Relaxed structures from a DFT study of Si at the Σ13 (510)[001] symmetric tilt grain boundary in bcc Mo

They can include metastable forms and reference structures, such as a clean host or a free molecule. Learned potentials proposed many of the starting structures, and made any amorphous part.

A periodic cell (126 Mo and 1 Si atoms), relaxed in r2SCAN with the first 18 atoms held:
127
Lattice="4.7262 8.0329 0 -4.7262 8.0329 0 0 0 26.3832" pbc="T T T"
Mo -3.151 6.823 0
Mo 0 6.823 0
Mo 3.151 6.823 0
Mo -3.151 9.971 0
Mo 0 9.97 0
Mo 3.151 9.97 0
Mo 0 3.778 1.269
Mo -1.575 11.81 1.269
Mo 1.575 11.81 1.269
Mo 0 0.577 1.606
Mo -1.575 8.61 1.606
Mo 1.575 8.61 1.606
Mo 0 0.577 24.777
Mo -1.575 8.61 24.777
Mo 1.575 8.61 24.777
Mo 0 3.778 25.114
Mo -1.575 11.81 25.114
Mo 1.575 11.81 25.114
Mo -1.575 5.631 2.176
Mo 1.575 5.631 2.176
Mo 0 13.663 2.178
Mo -3.149 10.49 2.964
Mo 0.001 10.491 2.966
Mo 3.152 10.491 2.964
Mo -3.149 7.407 3.438
Mo 0.002 7.408 3.438
Mo 3.152 7.408 3.438
Mo 0.001 4.348 4.151
Mo -1.573 12.381 4.151
Mo 1.576 12.381 4.151
Mo 0.002 1.221 4.713
Mo -1.573 9.256 4.72
Mo 1.576 9.257 4.72
Mo -1.574 6.183 5.303
Mo 1.578 6.183 5.303
Mo 0.002 14.213 5.302
Mo -1.575 3.086 5.957
Mo 1.578 3.086 5.957
Mo 0.001 11.121 5.967
Mo -3.147 8.033 6.567
Mo 0.002 8.035 6.568
Mo 3.15 8.034 6.567
Mo 0.001 4.954 7.169
Mo -1.573 12.984 7.174
Mo 1.575 12.984 7.174
Mo 0.001 1.847 7.791
Mo -1.573 9.883 7.824
Mo 1.574 9.883 7.825
Mo -1.574 6.81 8.413
Mo 1.575 6.811 8.413
Mo 0.001 14.846 8.408
Mo -1.58 3.689 8.962
Mo 1.582 3.688 8.96
Mo 0.001 11.724 8.993
Mo -3.136 8.649 9.694
Mo 3.137 8.649 9.694
Mo 0 8.652 9.711
Mo -3.167 5.593 10.184
Mo 0 5.585 10.176
Mo 3.168 5.595 10.183
Mo -0.001 2.403 10.796
Mo -1.564 10.436 10.94
Mo 1.561 10.438 10.941
Mo -1.565 7.448 11.565
Mo 1.569 7.449 11.565
Mo 0.001 15.507 11.559
Mo -1.64 4.311 11.844
Mo 1.639 4.314 11.84
Mo -0.007 12.291 11.921
Si 0.002 3.047 13.191
Mo -3.164 6.106 13.192
Mo 0.001 6.059 13.192
Mo 3.167 6.106 13.192
Mo -3.076 9.227 13.201
Mo 0.001 9.239 13.188
Mo 3.078 9.227 13.202
Mo -1.635 4.312 14.543
Mo 1.643 4.312 14.54
Mo 0.007 12.292 14.463
Mo -1.564 7.448 14.819
Mo 1.57 7.448 14.819
Mo 0.003 15.506 14.826
Mo -1.56 10.437 15.441
Mo 1.565 10.436 15.443
Mo 0.002 2.404 15.587
Mo -3.166 5.593 16.201
Mo 0.001 5.585 16.208
Mo 3.169 5.592 16.2
Mo -3.135 8.648 16.689
Mo 3.138 8.647 16.689
Mo 0.001 8.65 16.672
Mo -1.58 3.688 17.424
Mo 1.582 3.689 17.423
Mo 0.001 11.723 17.392
Mo -1.574 6.811 17.971
Mo 1.575 6.812 17.971
Mo 0.001 14.848 17.976
Mo 0 1.847 18.592
Mo -1.574 9.883 18.559
Mo 1.573 9.884 18.559
Mo 0 4.954 19.214
Mo -1.574 12.984 19.209
Mo 1.573 12.984 19.209
Mo -3.148 8.033 19.817
Mo 0.001 8.035 19.816
Mo 3.149 8.033 19.817
Mo -1.575 3.086 20.427
Mo 1.578 3.086 20.427
Mo 0.002 11.121 20.418
Mo -1.575 6.183 21.081
Mo 1.577 6.182 21.081
Mo 0.001 14.213 21.081
Mo 0.001 1.219 21.67
Mo -1.574 9.255 21.663
Mo 1.575 9.255 21.663
Mo 0 4.349 22.232
Mo -1.574 12.381 22.231
Mo 1.575 12.381 22.232
Mo -3.149 7.408 22.946
Mo 0.001 7.409 22.946
Mo 3.151 7.409 22.946
Mo -3.149 10.491 23.42
Mo 0.001 10.492 23.417
Mo 3.151 10.491 23.419
Mo -1.575 5.631 24.208
Mo 1.576 5.631 24.208
Mo 0.001 13.664 24.206

A periodic cell (125 Mo and 1 Si atoms), relaxed in r2SCAN with the first 18 atoms held:
126
Lattice="4.7262 8.0329 0 -4.7262 8.0329 0 0 0 26.3832" pbc="T T T"
Mo -3.151 6.823 0
Mo 0 6.823 0
Mo 3.151 6.823 0
Mo -3.151 9.971 0
Mo 0 9.97 0
Mo 3.151 9.97 0
Mo 0 3.778 1.269
Mo -1.575 11.81 1.269
Mo 1.575 11.81 1.269
Mo 0 0.577 1.606
Mo -1.575 8.61 1.606
Mo 1.575 8.61 1.606
Mo 0 0.577 24.777
Mo -1.575 8.61 24.777
Mo 1.575 8.61 24.777
Mo 0 3.778 25.114
Mo -1.575 11.81 25.114
Mo 1.575 11.81 25.114
Mo -1.575 5.632 2.204
Mo 1.576 5.634 2.197
Mo 0 13.666 2.202
Mo -3.15 10.505 2.986
Mo 0 10.501 2.981
Mo 3.151 10.5 2.98
Mo -3.15 7.42 3.454
Mo 0.001 7.418 3.463
Mo 3.152 7.419 3.463
Mo 0.002 4.359 4.18
Mo -1.577 12.393 4.18
Mo 1.576 12.392 4.179
Mo 0.002 1.241 4.749
Mo -1.576 9.274 4.749
Mo 1.577 9.272 4.749
Mo -1.573 6.199 5.344
Mo 1.576 6.197 5.334
Mo -0.001 14.232 5.342
Mo -1.575 3.103 6.002
Mo 1.575 3.114 6.023
Mo -0.001 11.136 6.002
Mo -3.151 8.06 6.601
Mo -0.003 8.057 6.609
Mo 3.152 8.057 6.609
Mo 0.001 4.97 7.212
Mo -1.576 13.003 7.211
Mo 1.576 13.002 7.211
Mo 0.001 1.875 7.876
Mo -1.577 9.909 7.875
Mo 1.574 9.907 7.88
Mo 1.576 6.836 8.44
Mo -1.585 6.842 8.452
Mo 0.01 14.875 8.451
Mo -1.576 3.709 9.037
Mo -0.001 11.742 9.036
Mo 1.574 3.716 9.116
Mo -3.151 8.683 9.762
Mo -0.008 8.694 9.757
Mo 3.157 8.695 9.756
Mo -3.153 5.588 10.217
Mo -0.02 5.626 10.206
Mo 3.168 5.629 10.203
Mo 0.022 2.437 11.023
Mo 1.572 10.445 11.02
Mo -1.601 10.47 11.021
Mo -1.583 7.468 11.592
Mo 1.576 7.455 11.57
Mo 0.01 15.502 11.592
Si 1.577 4.424 11.791
Mo -1.577 4.244 11.935
Mo -0.01 12.281 11.933
Mo -3.15 6.067 13.188
Mo 0.013 6.079 13.162
Mo 3.142 6.084 13.162
Mo -3.15 9.161 13.219
Mo -0.006 9.24 13.208
Mo 3.159 9.242 13.208
Mo 1.58 4.159 14.294
Mo -1.58 4.232 14.456
Mo 0.017 12.265 14.455
Mo -1.574 7.425 14.789
Mo 1.579 7.413 14.778
Mo 0.007 15.458 14.79
Mo 0.008 2.374 15.364
Mo -1.575 10.408 15.363
Mo 1.58 10.401 15.374
Mo 0.022 5.519 16.126
Mo 3.135 5.519 16.124
Mo -3.148 5.548 16.164
Mo -3.147 8.632 16.64
Mo 0.005 8.617 16.632
Mo 3.151 8.616 16.633
Mo -1.571 3.658 17.348
Mo 1.578 3.658 17.315
Mo 0.001 11.691 17.349
Mo -1.57 6.784 17.919
Mo 1.578 6.775 17.909
Mo 0 14.816 17.919
Mo 0.003 1.825 18.509
Mo -1.573 9.858 18.508
Mo 1.578 9.857 18.51
Mo 0.004 4.924 19.16
Mo -1.575 12.958 19.16
Mo 1.578 12.957 19.171
Mo -3.148 8.011 19.778
Mo 0.003 8.011 19.773
Mo 3.152 8.011 19.774
Mo -1.573 3.067 20.383
Mo 1.578 3.066 20.375
Mo 0.003 11.099 20.383
Mo -1.572 6.166 21.043
Mo 1.579 6.164 21.041
Mo 0.002 14.198 21.042
Mo 0.003 1.209 21.634
Mo -1.573 9.243 21.634
Mo 1.578 9.242 21.634
Mo 0.002 4.334 22.203
Mo -1.574 12.367 22.202
Mo 1.577 12.367 22.204
Mo -3.149 7.403 22.923
Mo 0.001 7.402 22.921
Mo 3.152 7.402 22.921
Mo -3.149 10.488 23.401
Mo 0.002 10.486 23.403
Mo 3.152 10.486 23.402
Mo -1.574 5.627 24.182
Mo 1.577 5.626 24.182
Mo 0 13.659 24.181

A periodic cell (125 Mo and 1 Si atoms), relaxed in r2SCAN with the first 18 atoms held:
126
Lattice="4.7262 8.0329 0 -4.7262 8.0329 0 0 0 26.3832" pbc="T T T"
Mo -3.151 6.823 0
Mo 0 6.823 0
Mo 3.151 6.823 0
Mo -3.151 9.971 0
Mo 0 9.97 0
Mo 3.151 9.97 0
Mo 0 3.778 1.269
Mo -1.575 11.81 1.269
Mo 1.575 11.81 1.269
Mo 0 0.577 1.606
Mo -1.575 8.61 1.606
Mo 1.575 8.61 1.606
Mo 0 0.577 24.777
Mo -1.575 8.61 24.777
Mo 1.575 8.61 24.777
Mo 0 3.778 25.114
Mo -1.575 11.81 25.114
Mo 1.575 11.81 25.114
Mo -1.576 5.629 2.204
Mo 1.574 5.628 2.204
Mo -0.001 13.662 2.202
Mo -3.153 10.492 2.983
Mo -0.002 10.492 2.983
Mo 3.15 10.493 2.983
Mo -3.151 7.409 3.464
Mo -0.001 7.408 3.461
Mo 3.149 7.409 3.464
Mo -0.002 4.346 4.185
Mo -1.579 12.378 4.179
Mo 1.573 12.377 4.178
Mo -0.002 1.222 4.745
Mo -1.578 9.255 4.752
Mo 1.574 9.255 4.752
Mo -1.577 6.179 5.345
Mo 1.57 6.179 5.345
Mo -0.003 14.212 5.342
Mo -1.578 3.083 6.007
Mo 1.568 3.083 6.008
Mo -0.005 11.114 6.003
Mo -3.154 8.03 6.613
Mo -0.005 8.028 6.608
Mo 3.144 8.03 6.613
Mo -0.005 4.952 7.241
Mo -1.582 12.975 7.214
Mo 1.572 12.975 7.213
Mo -0.006 1.85 7.869
Mo -1.582 9.879 7.879
Mo 1.57 9.879 7.878
Mo -1.577 6.804 8.469
Mo 1.565 6.804 8.468
Mo -0.006 14.838 8.465
Mo -1.586 3.682 9.049
Mo -0.008 11.714 9.04
Mo 1.57 3.682 9.051
Mo -0.007 8.649 9.752
Mo -3.159 8.654 9.755
Mo 3.146 8.655 9.755
Mo -3.164 5.565 10.223
Mo 3.144 5.566 10.224
Mo -0.01 5.576 10.305
Mo -0.012 2.38 11.01
Mo -1.593 10.428 11.01
Mo 1.568 10.428 11.009
Mo -1.577 7.453 11.604
Mo 1.57 7.452 11.602
Mo -0.004 15.478 11.591
Mo -1.58 4.257 11.947
Mo 1.545 4.256 11.949
Mo -0.017 12.27 11.93
Mo -3.158 6.075 13.192
Si 0.002 6.089 13.192
Mo 3.159 6.075 13.193
Mo -3.157 9.214 13.194
Mo 0 9.17 13.189
Mo 3.156 9.214 13.188
Mo -1.544 4.257 14.435
Mo 1.581 4.258 14.438
Mo 0.018 12.27 14.453
Mo -1.566 7.451 14.781
Mo 1.58 7.454 14.78
Mo 0.008 15.477 14.793
Mo 0.013 2.38 15.372
Mo -1.568 10.427 15.372
Mo 1.594 10.427 15.374
Mo 0.011 5.575 16.079
Mo -3.144 5.564 16.16
Mo 3.164 5.564 16.161
Mo 0.008 8.648 16.631
Mo -3.144 8.653 16.628
Mo 3.161 8.654 16.628
Mo -1.57 3.682 17.333
Mo 1.586 3.682 17.335
Mo 0.008 11.714 17.344
Mo -1.564 6.805 17.916
Mo 1.578 6.805 17.915
Mo 0.007 14.839 17.919
Mo 0.007 1.851 18.514
Mo -1.569 9.879 18.504
Mo 1.583 9.879 18.505
Mo 0.006 4.952 19.141
Mo -1.571 12.975 19.169
Mo 1.584 12.975 19.169
Mo -3.143 8.03 19.77
Mo 0.006 8.028 19.776
Mo 3.156 8.03 19.77
Mo -1.568 3.082 20.376
Mo 1.579 3.082 20.376
Mo 0.006 11.114 20.381
Mo -1.569 6.179 21.039
Mo 1.579 6.178 21.038
Mo 0.006 14.212 21.042
Mo 0.004 1.221 21.637
Mo -1.571 9.254 21.631
Mo 1.58 9.254 21.631
Mo 0.005 4.345 22.197
Mo -1.572 12.378 22.204
Mo 1.581 12.377 22.205
Mo -3.147 7.41 22.92
Mo 0.003 7.409 22.923
Mo 3.153 7.41 22.919
Mo -3.149 10.492 23.4
Mo 0.002 10.492 23.4
Mo 3.155 10.493 23.4
Mo -1.574 5.628 24.18
Mo 1.577 5.628 24.179
Mo 0.002 13.663 24.183

A periodic cell (125 Mo and 1 Si atoms), relaxed in r2SCAN with the first 18 atoms held:
126
Lattice="4.7262 8.0329 0 -4.7262 8.0329 0 0 0 26.3832" pbc="T T T"
Mo -3.151 6.823 0
Mo 0 6.823 0
Mo 3.151 6.823 0
Mo -3.151 9.971 0
Mo 0 9.97 0
Mo 3.151 9.97 0
Mo 0 3.778 1.269
Mo -1.575 11.81 1.269
Mo 1.575 11.81 1.269
Mo 0 0.577 1.606
Mo -1.575 8.61 1.606
Mo 1.575 8.61 1.606
Mo 0 0.577 24.777
Mo -1.575 8.61 24.777
Mo 1.575 8.61 24.777
Mo 0 3.778 25.114
Mo -1.575 11.81 25.114
Mo 1.575 11.81 25.114
Mo -1.575 5.63 2.207
Mo 1.573 5.63 2.207
Mo 0 13.665 2.2
Mo -3.154 10.495 2.983
Mo -0.001 10.496 2.982
Mo 3.152 10.495 2.983
Mo -3.15 7.413 3.466
Mo -0.001 7.412 3.456
Mo 3.149 7.413 3.466
Mo -0.001 4.358 4.193
Mo -1.578 12.382 4.179
Mo 1.576 12.382 4.179
Mo -0.001 1.234 4.744
Mo -1.577 9.263 4.753
Mo 1.575 9.262 4.753
Mo -1.574 6.187 5.342
Mo 1.571 6.186 5.342
Mo -0.001 14.221 5.341
Mo -1.579 3.088 6.001
Mo 1.573 3.089 6.001
Mo -0.003 11.123 6.003
Mo -3.157 8.041 6.607
Mo -0.002 8.034 6.596
Mo 3.152 8.041 6.607
Mo -1.576 12.986 7.208
Mo 1.571 12.986 7.208
Mo -0.002 4.955 7.261
Mo -0.003 1.851 7.877
Mo -1.58 9.899 7.874
Mo 1.573 9.899 7.873
Mo -1.586 6.831 8.439
Mo 1.579 6.831 8.44
Mo -0.004 14.843 8.451
Mo -1.579 3.696 9.03
Mo 1.571 3.697 9.03
Mo -0.004 11.714 9.038
Mo -3.157 8.66 9.734
Mo 3.15 8.661 9.735
Mo -0.004 8.629 9.752
Mo -3.153 5.58 10.213
Mo 3.144 5.58 10.213
Si -0.006 5.693 10.209
Mo -0.006 2.377 10.997
Mo -1.591 10.438 11.021
Mo 1.579 10.438 11.021
Mo -1.59 7.47 11.579
Mo 1.587 7.469 11.579
Mo -0.001 15.496 11.588
Mo -1.543 4.258 11.867
Mo 1.527 4.257 11.866
Mo -0.011 12.273 11.937
Mo 0.001 6.068 13.113
Mo -3.151 6.084 13.178
Mo 3.154 6.085 13.178
Mo -3.147 9.233 13.177
Mo 0 9.233 13.21
Mo 3.147 9.231 13.178
Mo -1.586 4.222 14.398
Mo 1.607 4.222 14.396
Mo 0.012 12.278 14.455
Mo -1.565 7.427 14.779
Mo 1.576 7.428 14.78
Mo 0.006 15.481 14.789
Mo 0.008 2.403 15.375
Mo -1.564 10.414 15.379
Mo 1.582 10.415 15.38
Mo -3.139 5.556 16.148
Mo 0.006 5.553 16.119
Mo 3.151 5.556 16.147
Mo -3.146 8.641 16.628
Mo 0.005 8.636 16.631
Mo 3.156 8.64 16.628
Mo -1.568 3.675 17.339
Mo 1.579 3.675 17.338
Mo 0.005 11.705 17.352
Mo -1.569 6.795 17.914
Mo 1.578 6.794 17.914
Mo 0.005 14.83 17.919
Mo 0.004 1.84 18.512
Mo -1.571 9.87 18.509
Mo 1.58 9.871 18.51
Mo 0.004 4.938 19.159
Mo -1.572 12.97 19.166
Mo 1.581 12.969 19.167
Mo -3.147 8.022 19.774
Mo 0.004 8.022 19.775
Mo 3.154 8.022 19.773
Mo -1.571 3.075 20.381
Mo 1.579 3.075 20.381
Mo 0.004 11.109 20.383
Mo -1.571 6.173 21.041
Mo 1.579 6.173 21.041
Mo 0.004 14.206 21.043
Mo 0.004 1.216 21.636
Mo -1.572 9.249 21.634
Mo 1.579 9.249 21.634
Mo 0.003 4.341 22.202
Mo -1.573 12.374 22.204
Mo 1.579 12.374 22.204
Mo -3.148 7.406 22.922
Mo 0.002 7.406 22.922
Mo 3.153 7.407 22.921
Mo -3.149 10.49 23.402
Mo 0.002 10.49 23.402
Mo 3.153 10.49 23.402
Mo -1.574 5.629 24.181
Mo 1.577 5.628 24.181
Mo 0.001 13.662 24.182

A periodic cell (125 Mo and 1 Si atoms), relaxed in r2SCAN with the first 18 atoms held:
126
Lattice="4.7262 8.0329 0 -4.7262 8.0329 0 0 0 26.3832" pbc="T T T"
Mo -3.151 6.823 0
Mo 0 6.823 0
Mo 3.151 6.823 0
Mo -3.151 9.971 0
Mo 0 9.97 0
Mo 3.151 9.97 0
Mo 0 3.778 1.269
Mo -1.575 11.81 1.269
Mo 1.575 11.81 1.269
Mo 0 0.577 1.606
Mo -1.575 8.61 1.606
Mo 1.575 8.61 1.606
Mo 0 0.577 24.777
Mo -1.575 8.61 24.777
Mo 1.575 8.61 24.777
Mo 0 3.778 25.114
Mo -1.575 11.81 25.114
Mo 1.575 11.81 25.114
Mo -1.576 5.631 2.196
Mo 1.575 5.631 2.198
Mo -0.001 13.664 2.197
Mo -3.153 10.497 2.981
Mo 0 10.496 2.979
Mo 3.15 10.497 2.98
Mo -3.152 7.414 3.459
Mo 0 7.414 3.46
Mo 3.151 7.415 3.459
Mo 0 4.352 4.175
Mo -1.576 12.386 4.176
Mo 1.576 12.386 4.178
Mo -1.576 9.264 4.744
Mo 1.576 9.264 4.744
Mo 0 1.237 4.753
Mo -1.576 6.189 5.337
Mo 1.575 6.19 5.337
Mo -0.001 14.223 5.336
Mo -1.578 3.095 5.994
Mo 1.575 3.096 5.993
Mo -0.002 11.126 6.001
Mo -3.155 8.038 6.597
Mo -0.001 8.043 6.601
Mo 3.152 8.037 6.597
Mo -0.001 4.957 7.205
Mo -1.576 12.986 7.209
Mo 1.573 12.987 7.209
Mo -0.002 1.869 7.877
Mo -1.578 9.896 7.866
Mo 1.573 9.896 7.867
Mo -1.579 6.824 8.446
Mo 1.575 6.825 8.446
Mo -0.002 14.843 8.459
Mo -1.577 3.699 9.033
Mo 1.573 3.7 9.033
Mo -0.002 11.729 9.031
Mo -3.143 8.65 9.718
Mo -0.003 8.674 9.747
Mo 3.139 8.651 9.719
Mo -3.151 5.576 10.23
Mo -0.004 5.627 10.187
Mo 3.143 5.577 10.229
Si -0.003 2.252 11.044
Mo -1.607 10.444 11.003
Mo 1.595 10.444 11.003
Mo -1.571 7.451 11.583
Mo 1.572 7.452 11.584
Mo 0.001 15.55 11.597
Mo -1.508 4.215 11.881
Mo 1.491 4.214 11.884
Mo -0.009 12.275 11.93
Mo -3.151 6.089 13.184
Mo 0.003 6.086 13.176
Mo 3.156 6.089 13.184
Mo -3.147 9.243 13.239
Mo 0 9.237 13.215
Mo 3.148 9.243 13.236
Mo -1.589 4.241 14.409
Mo 1.611 4.242 14.41
Mo 0.01 12.293 14.457
Mo -1.568 7.444 14.787
Mo 1.58 7.443 14.789
Mo 0.006 15.484 14.81
Mo 0.009 2.407 15.386
Mo -1.564 10.428 15.379
Mo 1.58 10.428 15.378
Mo 0.007 5.551 16.147
Mo -3.141 5.565 16.16
Mo 3.154 5.565 16.16
Mo -3.146 8.648 16.639
Mo 0.005 8.644 16.638
Mo 3.157 8.648 16.639
Mo -1.569 3.68 17.344
Mo 1.58 3.681 17.345
Mo 0.006 11.712 17.36
Mo -1.57 6.801 17.924
Mo 1.579 6.801 17.925
Mo 0.004 14.837 17.93
Mo 0.004 1.846 18.52
Mo -1.571 9.878 18.518
Mo 1.58 9.878 18.517
Mo 0.004 4.94 19.171
Mo -1.572 12.975 19.174
Mo 1.581 12.975 19.174
Mo -3.146 8.028 19.782
Mo 0.004 8.026 19.781
Mo 3.154 8.028 19.782
Mo -1.571 3.081 20.387
Mo 1.579 3.08 20.387
Mo 0.004 11.112 20.39
Mo -1.571 6.177 21.048
Mo 1.579 6.177 21.048
Mo 0.004 14.211 21.049
Mo 0.004 1.22 21.639
Mo -1.572 9.252 21.639
Mo 1.579 9.252 21.639
Mo 0.003 4.343 22.208
Mo -1.573 12.376 22.208
Mo 1.578 12.377 22.208
Mo -3.148 7.408 22.927
Mo 0.003 7.408 22.925
Mo 3.153 7.408 22.926
Mo -3.148 10.49 23.405
Mo 0.002 10.491 23.405
Mo 3.153 10.491 23.405
Mo -1.574 5.629 24.187
Mo 1.577 5.629 24.187
Mo 0.002 13.662 24.187

A periodic cell (126 Mo and 1 Si atoms), relaxed in r2SCAN with the first 18 atoms held:
127
Lattice="4.7262 8.0329 0 -4.7262 8.0329 0 0 0 26.3832" pbc="T T T"
Mo -3.151 6.823 0
Mo 0 6.823 0
Mo 3.151 6.823 0
Mo -3.151 9.971 0
Mo 0 9.97 0
Mo 3.151 9.97 0
Mo 0 3.778 1.269
Mo -1.575 11.81 1.269
Mo 1.575 11.81 1.269
Mo 0 0.577 1.606
Mo -1.575 8.61 1.606
Mo 1.575 8.61 1.606
Mo 0 0.577 24.777
Mo -1.575 8.61 24.777
Mo 1.575 8.61 24.777
Mo 0 3.778 25.114
Mo -1.575 11.81 25.114
Mo 1.575 11.81 25.114
Mo -1.583 5.639 2.175
Mo 1.566 5.639 2.17
Mo -0.01 13.671 2.177
Mo -3.161 10.512 2.965
Mo -0.012 10.51 2.965
Mo 3.138 10.508 2.958
Mo -3.162 7.429 3.425
Mo -0.014 7.427 3.436
Mo 3.136 7.427 3.436
Mo -0.02 4.378 4.148
Mo -1.598 12.409 4.149
Mo 1.552 12.411 4.147
Mo -0.021 1.251 4.701
Mo -1.599 9.288 4.719
Mo 1.55 9.287 4.713
Mo -1.602 6.222 5.305
Mo 1.548 6.219 5.294
Mo -0.029 14.25 5.303
Mo -1.612 3.127 5.939
Mo 1.546 3.139 5.967
Mo -0.035 11.164 5.967
Mo -3.183 8.085 6.548
Mo -0.039 8.08 6.567
Mo 3.113 8.08 6.557
Mo -0.037 5.014 7.158
Mo -1.61 13.037 7.166
Mo 1.532 13.039 7.165
Mo -0.046 1.896 7.738
Mo -1.615 9.937 7.82
Mo 1.518 9.934 7.81
Mo -1.621 6.878 8.415
Mo 1.526 6.876 8.396
Mo -0.03 14.909 8.394
Mo -1.664 3.774 8.914
Mo 1.546 3.783 8.995
Mo -0.057 11.774 8.997
Mo -3.189 8.698 9.658
Mo -0.067 8.719 9.727
Mo 3.076 8.706 9.656
Mo -3.23 5.649 10.184
Mo -0.072 5.665 10.176
Mo 3.146 5.706 10.155
Mo -0.099 2.543 10.59
Mo 1.48 10.474 10.917
Mo -1.713 10.483 10.95
Mo -1.603 7.492 11.604
Mo 1.537 7.487 11.57
Mo -0.005 15.604 11.591
Si 1.66 4.55 11.735
Mo -1.749 4.338 11.816
Mo -0.107 12.285 11.916
Mo 0.22 2.887 12.917
Mo 0.022 6.028 13.171
Mo -3.162 6.058 13.2
Mo 3.188 6.115 13.177
Mo 0.02 9.267 13.166
Mo 3.098 9.178 13.482
Mo -2.958 9.058 13.593
Mo 1.754 4.232 14.404
Mo -1.541 4.235 14.51
Mo 0.108 12.234 14.46
Mo 1.602 7.386 14.832
Mo -1.501 7.354 14.869
Mo 0.047 15.422 14.881
Mo -1.488 10.389 15.473
Mo 1.634 10.38 15.459
Mo 0.066 2.353 15.595
Mo -3.096 5.513 16.204
Mo 0.074 5.499 16.174
Mo 3.208 5.513 16.177
Mo -3.086 8.596 16.734
Mo 0.057 8.582 16.701
Mo 3.195 8.598 16.709
Mo -1.524 3.641 17.421
Mo 1.633 3.647 17.39
Mo 0.05 11.67 17.398
Mo -1.529 6.756 17.987
Mo 1.619 6.755 17.976
Mo 0.044 14.787 17.976
Mo 0.045 1.797 18.602
Mo -1.531 9.836 18.575
Mo 1.618 9.836 18.572
Mo 0.043 4.911 19.209
Mo -1.534 12.94 19.211
Mo 1.613 12.938 19.217
Mo -3.114 7.99 19.835
Mo 0.035 7.992 19.822
Mo 3.183 7.991 19.824
Mo -1.544 3.052 20.431
Mo 1.612 3.054 20.421
Mo 0.034 11.086 20.425
Mo -1.547 6.151 21.089
Mo 1.604 6.151 21.088
Mo 0.027 14.182 21.081
Mo 0.024 1.192 21.674
Mo -1.552 9.23 21.668
Mo 1.598 9.229 21.668
Mo 0.023 4.325 22.233
Mo -1.554 12.356 22.234
Mo 1.597 12.357 22.236
Mo -3.136 7.392 22.955
Mo 0.015 7.392 22.951
Mo 3.164 7.392 22.95
Mo -3.138 10.478 23.421
Mo 0.013 10.477 23.422
Mo 3.164 10.477 23.422
Mo -1.568 5.625 24.212
Mo 1.583 5.625 24.213
Mo 0.007 13.656 24.204

A periodic cell (125 Mo and 1 Si atoms), relaxed in r2SCAN with the first 18 atoms held:
126
Lattice="4.7262 8.0329 0 -4.7262 8.0329 0 0 0 26.3832" pbc="T T T"
Mo -3.151 6.823 0
Mo 0 6.823 0
Mo 3.151 6.823 0
Mo -3.151 9.971 0
Mo 0 9.97 0
Mo 3.151 9.97 0
Mo 0 3.778 1.269
Mo -1.575 11.81 1.269
Mo 1.575 11.81 1.269
Mo 0 0.577 1.606
Mo -1.575 8.61 1.606
Mo 1.575 8.61 1.606
Mo 0 0.577 24.777
Mo -1.575 8.61 24.777
Mo 1.575 8.61 24.777
Mo 0 3.778 25.114
Mo -1.575 11.81 25.114
Mo 1.575 11.81 25.114
Mo -1.576 5.631 2.19
Mo 1.575 5.631 2.193
Mo -0.001 13.664 2.193
Mo -3.152 10.493 2.975
Mo -0.002 10.494 2.978
Mo 3.149 10.494 2.977
Mo -3.152 7.41 3.454
Mo -0.001 7.41 3.452
Mo 3.149 7.41 3.452
Mo -0.003 4.349 4.17
Mo -1.577 12.382 4.17
Mo 1.573 12.381 4.168
Mo -0.002 1.226 4.739
Mo -1.577 9.258 4.739
Mo 1.574 9.258 4.74
Mo -1.578 6.183 5.328
Mo 1.573 6.184 5.33
Mo -0.002 14.216 5.329
Mo -1.579 3.09 5.994
Mo 1.572 3.088 5.985
Mo -0.004 11.122 5.994
Mo -3.154 8.037 6.597
Mo -0.003 8.035 6.59
Mo 3.146 8.036 6.59
Mo -0.004 4.952 7.203
Mo -1.579 12.986 7.203
Mo 1.572 12.985 7.197
Mo -0.008 1.857 7.85
Mo -1.577 9.89 7.85
Mo 1.571 9.89 7.864
Mo -1.576 6.806 8.441
Mo -0.008 14.839 8.441
Mo 1.571 6.815 8.452
Mo -1.578 3.689 9.031
Mo 1.57 3.682 9.012
Mo -0.006 11.722 9.03
Mo -3.156 8.645 9.707
Mo -0.003 8.661 9.725
Mo 3.142 8.661 9.725
Mo -3.157 5.569 10.212
Mo -0.003 5.579 10.219
Mo 3.14 5.579 10.219
Mo -0.006 2.397 10.974
Mo -1.588 10.43 10.975
Mo 1.566 10.431 11.006
Mo -1.567 7.467 11.567
Mo 1.573 7.465 11.597
Mo -0.012 15.499 11.568
Mo -1.594 4.254 11.936
Mo 1.562 4.27 11.912
Mo -0.008 12.286 11.932
Mo -0.005 6.085 13.193
Mo 3.159 6.084 13.192
Mo -3.15 6.154 13.192
Si -3.147 9.24 13.194
Mo -0.049 9.225 13.191
Mo 3.2 9.222 13.192
Mo 0.021 12.286 14.45
Mo -1.567 4.252 14.451
Mo 1.59 4.265 14.47
Mo -1.558 7.465 14.817
Mo 1.582 7.463 14.787
Mo -0.004 15.498 14.817
Mo 0.014 2.395 15.408
Mo -1.567 10.43 15.412
Mo 1.586 10.43 15.379
Mo -3.143 5.567 16.172
Mo 0.012 5.576 16.164
Mo 3.155 5.577 16.165
Mo -3.144 8.642 16.677
Mo 0.009 8.659 16.659
Mo 3.154 8.659 16.658
Mo -1.565 3.688 17.355
Mo 1.583 3.681 17.372
Mo 0.006 11.72 17.355
Mo -1.566 6.806 17.944
Mo 1.582 6.814 17.932
Mo 0.003 14.839 17.943
Mo 0.003 1.856 18.533
Mo -1.567 9.889 18.535
Mo 1.581 9.889 18.52
Mo 0.005 4.951 19.18
Mo -1.57 12.985 19.18
Mo 1.581 12.985 19.185
Mo -3.146 8.036 19.787
Mo 0.006 8.034 19.793
Mo 3.155 8.034 19.794
Mo -1.57 3.089 20.391
Mo 1.581 3.087 20.399
Mo 0.005 11.122 20.391
Mo -1.57 6.182 21.056
Mo 1.581 6.183 21.054
Mo 0.006 14.215 21.055
Mo 0.004 1.224 21.644
Mo -1.571 9.256 21.644
Mo 1.579 9.256 21.643
Mo 0.004 4.348 22.213
Mo -1.571 12.381 22.213
Mo 1.579 12.381 22.215
Mo -3.148 7.41 22.93
Mo 0.003 7.41 22.932
Mo 3.154 7.411 22.932
Mo -3.148 10.493 23.409
Mo 0.003 10.493 23.406
Mo 3.154 10.494 23.406
Mo -1.574 5.631 24.194
Mo 1.577 5.63 24.191
Mo 0.001 13.663 24.192
